Relaxed crystal structures

Ba3MgSb2O9 (P63/mmc), relaxed in r2SCAN+rVV10:
{"group": "P6_3/mmc", "cell": {"a": 5.833, "c": 14.401}, "sites": [["Ba", "2b", 0, 0, 0.25], ["Ba", "4f", "1/3", "2/3", 0.0894], ["Mg", "2a", 0, 0, 0], ["Sb", "4f", "1/3", "2/3", 0.651], ["O", "6h", 0.5177, 0.0354, 0.25], ["O", "12k", 0.1687, 0.3374, 0.5836]]}

Ba3Bi2MgO9 (P-3m1), relaxed in r2SCAN+rVV10:
{"group": "P-3m1", "cell": {"a": 5.907, "c": 7.252}, "sites": [["Ba", "1a", 0, 0, 0], ["Ba", "2d", "1/3", "2/3", 0.3408], ["Bi", "2d", "1/3", "2/3", 0.8211], ["Mg", "1b", 0, 0, 0.5], ["O", "3e", 0.5, 0, 0], ["O", "6i", 0.1655, 0.8345, 0.668]]}

Ba3Bi2MgO9 (P63/mmc), relaxed in r2SCAN+rVV10:
{"group": "P6_3/mmc", "cell": {"a": 5.939, "c": 14.829}, "sites": [["Ba", "2b", 0, 0, 0.25], ["Ba", "4f", "1/3", "2/3", 0.0894], ["Mg", "2a", 0, 0, 0], ["Bi", "4f", "1/3", "2/3", 0.6495], ["O", "6h", 0.511, 0.022, 0.25], ["O", "12k", 0.1629, 0.3258, 0.5814]]}
